Relaxed surfaces of Y2NiB10 (Pbam)

Miller indices refer to the conventional cell with roughly a = 5.5 Å, b = 11.1 Å, c = 4.1 Å. A slab's termination, or an adsorbate's site, needn't be the most stable one. Unless it was free, the lattice is the bulk crystal's, which may come from another functional.

A (101) slab (80 B, 8 Ni and 16 Y atoms), relaxed in r2SCAN:
104
Lattice="6.9116 0 0 0 11.0622 0 0 0 28.131" pbc="T T F"
B 0.148 2.223 7.884
B 2.455 4.452 7.984
Y 3.381 7.13 8.007
B 0.439 0.593 8.057
B 1.086 3.503 8.144
B 0.669 7.612 8.294
B 3.122 9.736 8.319
B 5.919 1.253 8.398
Ni 0.942 5.653 8.382
B 1.616 10.639 8.535
B 6.211 6.896 8.607
B 1.607 8.905 8.702
Y 5.253 3.872 9.014
Y 5.824 9.634 9.246
B 2.443 3.291 9.298
B 4.771 1.181 9.555
B 2.67 5.049 9.56
B 1.106 4.229 9.827
B 5.227 6.767 9.906
B 2.966 8.924 9.873
Ni 3.178 11.011 9.916
B 3.288 2.035 9.972
B 1.531 9.815 10.193
B 3.737 5.944 10.421
B 3.844 7.687 10.507
Y 0.631 1.507 10.65
B 4.676 2.171 11.016
Y 1.051 7.07 11.046
B 4.827 0.438 11.147
B 0.119 4.273 11.189
B 5.254 7.59 11.487
B 0.54 9.844 11.537
B 3.313 1.265 11.557
B 5.542 3.444 11.646
Ni 5.407 5.526 11.595
B 3.775 6.761 11.96
B 5.945 10.613 12.006
B 6.103 8.871 12.09
Y 2.779 4.006 12.229
Y 3.327 9.529 12.631
B 0.023 3.324 12.679
B 0.159 5.065 12.79
B 2.364 1.253 12.905
B 0.587 8.998 13.11
B 5.555 4.24 13.225
Ni 0.717 11.051 13.228
B 0.865 2.059 13.322
B 2.784 6.774 13.257
B 5.982 9.783 13.569
B 1.265 5.968 13.657
B 1.416 7.718 13.752
Y 5.007 1.499 13.857
Y 5.555 7.03 14.274
B 2.234 2.187 14.379
B 2.384 0.437 14.474
B 4.579 4.252 14.562
B 2.784 7.59 14.809
B 0.866 1.243 14.874
Ni 2.932 5.52 14.903
B 5.006 9.771 14.906
B 3.062 3.466 15.02
B 1.285 6.784 15.226
B 3.491 10.596 15.341
Y 0.322 3.998 15.5
B 3.626 8.855 15.452
Y 0.87 9.537 15.902
B 4.459 3.34 16.04
B 4.616 5.082 16.125
B 6.786 1.229 16.171
B 5.019 8.975 16.485
Ni 5.154 11.057 16.536
B 5.308 2.059 16.644
B 3.109 4.312 16.594
B 0.336 6.796 16.574
B 3.531 9.804 16.942
B 5.735 5.969 16.984
Y 2.599 1.539 17.085
B 5.885 7.702 17.115
Y 3.019 7.038 17.481
B 6.718 2.156 17.624
B 6.825 0.413 17.71
B 2.119 4.284 17.938
B 5.335 1.236 18.225
Ni 0.471 5.479 18.215
B 0.362 7.566 18.159
B 0.684 3.393 18.258
B 2.544 9.76 18.304
B 5.791 6.712 18.576
B 0.979 10.58 18.571
B 1.206 8.822 18.833
Y 4.738 4.103 18.885
Y 5.308 9.403 19.117
B 2.043 3.373 19.429
B 4.35 1.365 19.524
B 2.034 5.108 19.596
Ni 2.708 0.122 19.749
B 4.642 6.784 19.733
B 2.981 2.081 19.836
B 0.528 4.205 19.812
B 2.564 9.034 19.987
Y 0.269 1.599 20.124
B 3.211 6.124 20.074
B 1.195 9.983 20.147
B 3.502 7.754 20.247
